Relaxed structures: Au(001) on CaF2(110) (fluorite structure)

The metal film is strained to fit the substrate, and the learned potential PET-MAD placed it. DFT then relaxed the substrate's upper half and the film's two nearest planes, with the rest of the film rigid.

The substrate's slab alone (25 Ca and 50 F atoms), relaxed in r2SCAN+rVV10:
75
Lattice="3.8298 5.4162 0 -11.4894 10.8323 0 0 0 27.6253" pbc="T T F"
F -1.915 4.127 5.501
F 1.915 4.127 5.501
F -5.745 6.711 5.5
F -1.915 6.711 5.5
F 1.915 6.711 5.5
F -9.575 9.543 5.501
F -5.745 9.543 5.501
F -1.915 9.543 5.501
F -9.575 12.127 5.5
F -5.745 12.127 5.5
Ca 0 0.003 5.657
Ca -3.83 5.419 5.657
Ca 0 5.419 5.657
Ca -7.66 10.835 5.657
Ca -3.83 10.835 5.657
F 0 1.362 7.443
Ca -1.915 2.71 7.361
Ca 1.915 2.71 7.361
F -3.83 4.058 7.443
F 0 4.058 7.443
F -3.83 6.779 7.443
F 0 6.779 7.443
Ca -5.745 8.126 7.361
Ca -1.915 8.126 7.361
F -7.66 9.475 7.443
F -3.83 9.475 7.443
F -7.66 12.195 7.443
F -3.83 12.195 7.443
Ca -5.745 13.542 7.361
F -7.66 14.891 7.443
Ca 0 0 9.342
F -1.915 4.062 9.341
F 1.915 4.062 9.341
Ca -3.83 5.416 9.342
Ca 0 5.416 9.342
F -5.745 6.77 9.341
F -1.915 6.77 9.341
F 1.915 6.77 9.341
F -9.575 9.478 9.341
F -5.745 9.478 9.341
F -1.915 9.478 9.341
Ca -7.66 10.832 9.342
Ca -3.83 10.832 9.342
F -9.575 12.186 9.341
F -5.745 12.186 9.341
F 0 1.36 11.239
F -3.83 4.056 11.239
F 0 4.057 11.239
F -3.83 6.776 11.239
F 0 6.776 11.239
F -7.66 9.473 11.239
F -3.83 9.473 11.239
F -7.66 12.192 11.239
F -3.83 12.192 11.239
F -7.66 14.889 11.239
Ca -1.915 2.708 11.322
Ca 1.915 2.709 11.322
Ca -5.745 8.125 11.322
Ca -1.915 8.125 11.322
Ca -5.745 13.541 11.322
Ca 0 0.001 13.025
Ca -3.83 5.417 13.025
Ca 0 5.417 13.025
Ca -7.66 10.833 13.025
Ca -3.83 10.833 13.025
F -1.915 4.126 13.18
F 1.915 4.126 13.18
F -5.745 6.71 13.18
F -1.915 6.71 13.18
F 1.915 6.71 13.18
F -9.575 9.542 13.18
F -5.745 9.542 13.18
F -1.915 9.542 13.18
F -9.575 12.126 13.18
F -5.745 12.126 13.18

The strained film alone (48 Au atoms), relaxed in r2SCAN+rVV10:
48
Lattice="3.8298 5.4162 0 -11.4894 10.8323 0 0 0 27.6253" pbc="T T F"
Au 0.889 1.951 15.534
Au -2.941 3.305 15.534
Au -0.387 4.659 15.534
Au -4.217 6.013 15.534
Au 2.166 6.013 15.534
Au -1.664 7.367 15.534
Au -5.494 8.721 15.534
Au -9.324 10.075 15.534
Au -2.941 10.075 15.534
Au -6.77 11.429 15.534
Au -4.217 12.784 15.534
Au -8.047 14.138 15.534
Au -1.024 2.63 17.511
Au 1.529 3.984 17.511
Au -2.3 5.338 17.511
Au -6.13 6.692 17.511
Au 0.253 6.692 17.511
Au -3.577 8.046 17.511
Au -7.407 9.4 17.511
Au -1.024 9.4 17.511
Au -11.237 10.754 17.511
Au -4.854 10.754 17.511
Au -8.683 12.108 17.511
Au -6.13 13.462 17.511
Au 0.897 1.958 19.501
Au -2.933 3.312 19.501
Au -0.38 4.666 19.501
Au -4.21 6.02 19.501
Au 2.173 6.02 19.501
Au -1.657 7.374 19.501
Au -5.486 8.728 19.501
Au -9.316 10.082 19.501
Au -2.933 10.082 19.501
Au -6.763 11.436 19.501
Au -4.21 12.79 19.501
Au -8.04 14.144 19.501
Au -1.018 2.635 21.551
Au 1.535 3.989 21.551
Au -2.295 5.343 21.551
Au -6.125 6.697 21.551
Au 0.259 6.697 21.551
Au -3.571 8.051 21.551
Au -7.401 9.405 21.551
Au -1.018 9.405 21.551
Au -11.231 10.759 21.551
Au -4.848 10.759 21.551
Au -8.678 12.113 21.551
Au -6.125 13.467 21.551
